Relaxed structures from a DFT study of CH2NH adsorbed on Ni-terminated δ-Ni2Si(100) (axes b < a < c)

They can include metastable forms and reference structures, such as a clean host or a free molecule. Learned potentials proposed many of the starting structures, and made any amorphous part.

A slab (CH3NNi48Si24), relaxed in rev-vdW-DF2 with the first 32 atoms held:
77
Lattice="10.2355 0 0 -0.551 10.2207 0 0 0 25" pbc="T T F"
Ni 0.311 1.679 6
Ni 7.85 4.234 6
Ni 5.154 6.789 6
Ni 2.457 9.344 6
Ni 4.737 0.949 6.646
Ni 2.041 3.504 6.646
Ni 9.58 6.059 6.646
Ni 6.883 8.614 6.646
Si 9.008 0.055 6.872
Si 6.311 2.61 6.872
Si 3.615 5.165 6.872
Si 0.918 7.72 6.872
Si 2.542 1.332 7.232
Si -0.155 3.887 7.232
Si 7.384 6.443 7.232
Si 4.687 8.998 7.232
Ni 8.507 2.226 7.459
Ni 5.81 4.782 7.459
Ni 3.114 7.337 7.459
Ni 0.417 9.892 7.459
Ni 6.777 0.401 8.104
Ni 4.081 2.956 8.104
Ni 1.384 5.511 8.104
Ni 8.923 8.067 8.104
Ni 0.762 2.154 8.508
Ni 8.3 4.709 8.508
Ni 5.604 7.264 8.508
Ni 2.907 9.819 8.508
Ni 9.268 0.329 9.154
Ni 6.571 2.884 9.154
Ni 3.874 5.439 9.154
Ni 1.178 7.994 9.154
Si 2.287 3.763 9.204
Si 5.008 1.216 9.389
Si 9.831 6.342 9.38
Si 7.146 8.891 9.356
Si 8.721 2.462 9.801
Si 6.049 5.017 9.782
Si 3.336 7.589 9.778
Si 0.642 10.117 9.803
Ni 2.779 1.567 9.888
Ni 0.07 4.135 9.893
Ni 7.623 6.696 9.938
Ni 4.929 9.248 9.938
Ni 7.185 0.843 10.547
Ni 9.344 8.497 10.547
Ni 4.537 3.346 10.565
Ni 1.738 5.995 10.573
Ni 7.903 4.304 11.031
Ni 5.224 6.863 11.03
Ni 2.532 9.41 11.027
Ni 0.297 1.664 11.098
Ni 2.011 3.456 11.371
Ni 9.612 5.996 11.646
Ni 6.89 8.617 11.589
Ni 4.676 0.984 11.658
Si 3.628 5.195 11.761
Si 2.478 1.326 12.201
Ni 8.407 2.228 12.235
Si -0.161 3.824 12.201
Ni 5.813 4.766 12.225
Ni 3.099 7.35 12.218
Ni 0.432 9.786 12.235
Si 8.978 0.016 12.294
Si 7.396 6.44 12.267
Si 4.691 9.014 12.268
Si 6.146 2.547 12.433
Si 0.864 7.535 12.427
Ni 6.756 0.373 12.919
Ni 8.899 8.035 12.918
Ni 3.844 3.175 12.995
Ni 1.58 5.247 12.981
N 2.482 4.083 14.294
H 1.929 3.3 14.657
C 3.746 4.109 14.804
H 4.289 5.054 14.767
H 4.015 3.404 15.598

A slab (CH3NNi48Si24), relaxed in rev-vdW-DF2 with the first 32 atoms held:
77
Lattice="10.2355 0 0 -0.551 10.2207 0 0 0 25" pbc="T T F"
Ni 0.311 1.679 6
Ni 7.85 4.234 6
Ni 5.154 6.789 6
Ni 2.457 9.344 6
Ni 4.737 0.949 6.646
Ni 2.041 3.504 6.646
Ni 9.58 6.059 6.646
Ni 6.883 8.614 6.646
Si 9.008 0.055 6.872
Si 6.311 2.61 6.872
Si 3.615 5.165 6.872
Si 0.918 7.72 6.872
Si 2.542 1.332 7.232
Si -0.155 3.887 7.232
Si 7.384 6.443 7.232
Si 4.687 8.998 7.232
Ni 8.507 2.226 7.459
Ni 5.81 4.782 7.459
Ni 3.114 7.337 7.459
Ni 0.417 9.892 7.459
Ni 6.777 0.401 8.104
Ni 4.081 2.956 8.104
Ni 1.384 5.511 8.104
Ni 8.923 8.067 8.104
Ni 0.762 2.154 8.508
Ni 8.3 4.709 8.508
Ni 5.604 7.264 8.508
Ni 2.907 9.819 8.508
Ni 9.268 0.329 9.154
Ni 6.571 2.884 9.154
Ni 3.874 5.439 9.154
Ni 1.178 7.994 9.154
Si 9.822 6.321 9.196
Si 5 1.224 9.357
Si 2.313 3.769 9.379
Si 7.134 8.897 9.38
Si 8.732 2.452 9.798
Si 6.028 5.016 9.802
Si 3.353 7.573 9.776
Si 0.644 10.143 9.773
Ni 2.783 1.583 9.945
Ni 0.087 4.127 9.876
Ni 7.603 6.691 9.898
Ni 4.927 9.248 9.945
Ni 7.199 0.833 10.546
Ni 4.489 3.402 10.548
Ni 1.845 5.9 10.582
Ni 9.284 8.551 10.563
Ni 0.384 1.742 11.027
Ni 5.201 6.849 11.04
Ni 2.53 9.415 11.038
Ni 7.853 4.222 11.094
Ni 9.543 6.023 11.359
Ni 4.746 0.954 11.591
Ni 1.992 3.54 11.65
Ni 6.918 8.543 11.647
Si 0.929 7.741 11.759
Ni 8.519 2.124 12.236
Si 10.025 3.863 12.172
Ni 5.737 4.773 12.234
Si 7.393 6.378 12.223
Ni 3.102 7.32 12.227
Ni 0.406 9.9 12.21
Si 2.549 1.346 12.274
Si 6.282 2.56 12.3
Si 4.697 8.991 12.272
Si 3.48 5.108 12.378
Si 8.405 10.102 12.39
Ni 6.757 0.362 12.917
Ni 4.064 2.933 12.921
Ni 1.108 5.636 13
Ni 9.111 7.819 12.976
N 0.044 6.89 14.27
H 9.327 5.056 14.641
C 0.032 5.604 14.724
H 0.795 7.457 14.681
H 0.702 5.322 15.544

A slab (CH3NNi48Si24), relaxed in rev-vdW-DF2 with the first 32 atoms held:
77
Lattice="10.2355 0 0 -0.551 10.2207 0 0 0 25" pbc="T T F"
Ni 0.311 1.679 6
Ni 7.85 4.234 6
Ni 5.154 6.789 6
Ni 2.457 9.344 6
Ni 4.737 0.949 6.646
Ni 2.041 3.504 6.646
Ni 9.58 6.059 6.646
Ni 6.883 8.614 6.646
Si 9.008 0.055 6.872
Si 6.311 2.61 6.872
Si 3.615 5.165 6.872
Si 0.918 7.72 6.872
Si 2.542 1.332 7.232
Si -0.155 3.887 7.232
Si 7.384 6.443 7.232
Si 4.687 8.998 7.232
Ni 8.507 2.226 7.459
Ni 5.81 4.782 7.459
Ni 3.114 7.337 7.459
Ni 0.417 9.892 7.459
Ni 6.777 0.401 8.104
Ni 4.081 2.956 8.104
Ni 1.384 5.511 8.104
Ni 8.923 8.067 8.104
Ni 0.762 2.154 8.508
Ni 8.3 4.709 8.508
Ni 5.604 7.264 8.508
Ni 2.907 9.819 8.508
Ni 9.268 0.329 9.154
Ni 6.571 2.884 9.154
Ni 3.874 5.439 9.154
Ni 1.178 7.994 9.154
Si 4.993 1.222 9.308
Si 2.296 3.778 9.345
Si 9.842 6.33 9.338
Si 7.144 8.886 9.33
Si 8.729 2.456 9.802
Si 6.029 5.031 9.789
Si 3.337 7.571 9.783
Si 0.649 10.124 9.795
Ni 2.773 1.577 9.917
Ni 0.07 4.125 9.919
Ni 7.621 6.684 9.911
Ni 4.925 9.249 9.918
Ni 4.49 3.404 10.529
Ni 1.789 5.932 10.526
Ni 9.337 8.5 10.531
Ni 7.197 0.833 10.565
Ni 7.862 4.257 11.049
Ni 0.336 1.699 11.051
Ni 5.2 6.862 11.064
Ni 2.522 9.383 11.08
Ni 4.756 0.927 11.523
Ni 2.005 3.46 11.573
Ni 9.546 6.015 11.56
Ni 6.854 8.619 11.558
Si 2.542 1.296 12.236
Si 6.252 2.591 12.194
Si -0.19 3.85 12.247
Ni 5.752 4.784 12.221
Si 7.361 6.437 12.235
Ni 3.059 7.26 12.189
Ni 0.393 9.845 12.222
Ni 8.472 2.186 12.254
Si 3.511 5.061 12.302
Si 0.843 7.627 12.27
Si 4.636 8.923 12.261
Si 8.395 10.204 12.299
Ni 4.052 2.897 12.878
Ni 1.316 5.449 12.897
Ni 8.892 8.012 12.874
Ni 6.753 0.437 12.986
N 4.896 9.559 14.009
H 4.129 10.146 14.357
H 6.755 8.802 14.683
C 6.091 9.669 14.708
H 6.622 0.04 15.626

A slab (CH3NNi48Si24), relaxed in rev-vdW-DF2 with the first 32 atoms held:
77
Lattice="10.2355 0 0 -0.551 10.2207 0 0 0 25" pbc="T T F"
Ni 0.311 1.679 6
Ni 7.85 4.234 6
Ni 5.154 6.789 6
Ni 2.457 9.344 6
Ni 4.737 0.949 6.646
Ni 2.041 3.504 6.646
Ni 9.58 6.059 6.646
Ni 6.883 8.614 6.646
Si 9.008 0.055 6.872
Si 6.311 2.61 6.872
Si 3.615 5.165 6.872
Si 0.918 7.72 6.872
Si 2.542 1.332 7.232
Si -0.155 3.887 7.232
Si 7.384 6.443 7.232
Si 4.687 8.998 7.232
Ni 8.507 2.226 7.459
Ni 5.81 4.782 7.459
Ni 3.114 7.337 7.459
Ni 0.417 9.892 7.459
Ni 6.777 0.401 8.104
Ni 4.081 2.956 8.104
Ni 1.384 5.511 8.104
Ni 8.923 8.067 8.104
Ni 0.762 2.154 8.508
Ni 8.3 4.709 8.508
Ni 5.604 7.264 8.508
Ni 2.907 9.819 8.508
Ni 9.268 0.329 9.154
Ni 6.571 2.884 9.154
Ni 3.874 5.439 9.154
Ni 1.178 7.994 9.154
Si 5.001 1.219 9.329
Si 2.296 3.782 9.327
Si 9.837 6.335 9.348
Si 7.144 8.886 9.346
Si 8.734 2.465 9.786
Si 6.029 5.013 9.794
Si 3.339 7.576 9.787
Si 0.641 10.129 9.792
Ni 2.776 1.58 9.903
Ni 0.077 4.136 9.925
Ni 7.615 6.686 9.929
Ni 4.924 9.241 9.926
Ni 7.203 0.836 10.529
Ni 1.795 5.959 10.531
Ni 9.342 8.508 10.539
Ni 4.481 3.379 10.595
Ni 0.344 1.718 11.049
Ni 7.891 4.273 11.04
Ni 5.19 6.832 11.04
Ni 2.495 9.38 11.047
Ni 4.71 0.924 11.552
Ni 2.022 3.478 11.551
Ni 9.556 6.036 11.578
Ni 6.863 8.589 11.576
Si 2.526 1.322 12.213
Ni 8.473 2.196 12.221
Si 6.234 2.537 12.225
Ni 5.792 4.761 12.21
Si 3.549 5.088 12.233
Ni 3.084 7.304 12.22
Ni 0.392 9.863 12.223
Si -0.17 3.864 12.254
Si 7.369 6.427 12.262
Si 0.847 7.646 12.292
Si 4.667 8.98 12.257
Si 8.391 10.201 12.287
Ni 6.735 0.362 12.878
Ni 1.351 5.464 12.883
Ni 8.884 8.027 12.905
Ni 4.047 2.925 13.003
N 4.038 2.79 14.894
H 5.079 1.062 15.266
H 3.545 3.551 15.379
C 4.538 1.915 15.69
H 4.436 1.998 16.778

A slab (CH3NNi48Si24), relaxed in rev-vdW-DF2 with the first 32 atoms held:
77
Lattice="10.2355 0 0 -0.551 10.2207 0 0 0 25" pbc="T T F"
Ni 0.311 1.679 6
Ni 7.85 4.234 6
Ni 5.154 6.789 6
Ni 2.457 9.344 6
Ni 4.737 0.949 6.646
Ni 2.041 3.504 6.646
Ni 9.58 6.059 6.646
Ni 6.883 8.614 6.646
Si 9.008 0.055 6.872
Si 6.311 2.61 6.872
Si 3.615 5.165 6.872
Si 0.918 7.72 6.872
Si 2.542 1.332 7.232
Si -0.155 3.887 7.232
Si 7.384 6.443 7.232
Si 4.687 8.998 7.232
Ni 8.507 2.226 7.459
Ni 5.81 4.782 7.459
Ni 3.114 7.337 7.459
Ni 0.417 9.892 7.459
Ni 6.777 0.401 8.104
Ni 4.081 2.956 8.104
Ni 1.384 5.511 8.104
Ni 8.923 8.067 8.104
Ni 0.762 2.154 8.508
Ni 8.3 4.709 8.508
Ni 5.604 7.264 8.508
Ni 2.907 9.819 8.508
Ni 9.268 0.329 9.154
Ni 6.571 2.884 9.154
Ni 3.874 5.439 9.154
Ni 1.178 7.994 9.154
Si 7.136 8.884 9.279
Si 4.99 1.228 9.354
Si 2.301 3.779 9.352
Si 9.848 6.326 9.356
Si 8.73 2.471 9.777
Si 6.035 5.017 9.792
Si 3.333 7.574 9.795
Si 0.651 10.128 9.782
Ni 2.78 1.581 9.938
Ni 0.081 4.135 9.938
Ni 7.624 6.686 9.893
Ni 4.913 9.245 9.906
Ni 4.498 3.397 10.54
Ni 1.802 5.951 10.543
Ni 7.153 0.857 10.564
Ni 9.369 8.467 10.562
Ni 0.361 1.724 11.039
Ni 7.903 4.29 11.033
Ni 2.501 9.399 11.044
Ni 5.172 6.812 11.062
Ni 6.843 8.578 11.479
Ni 4.749 0.909 11.602
Ni 2.028 3.49 11.585
Ni 9.553 6.064 11.604
Si 8.973 0.022 11.933
Ni 8.486 2.224 12.199
Ni 5.798 4.728 12.223
Si 7.358 6.426 12.194
Ni 3.066 7.323 12.224
Si 4.682 8.976 12.232
Ni 0.406 9.868 12.233
Si 2.542 1.319 12.265
Si 6.245 2.504 12.316
Si -0.163 3.885 12.268
Si 3.56 5.106 12.284
Si 0.822 7.649 12.351
Ni 4.048 2.921 12.906
Ni 1.356 5.475 12.914
Ni 6.839 0.308 12.999
Ni 8.827 8.133 12.96
H 7.777 8.053 14.421
N 7.252 10.084 14.576
C 8.116 9.092 14.738
H 7.993 0.648 15.21
H 8.851 9.136 15.549
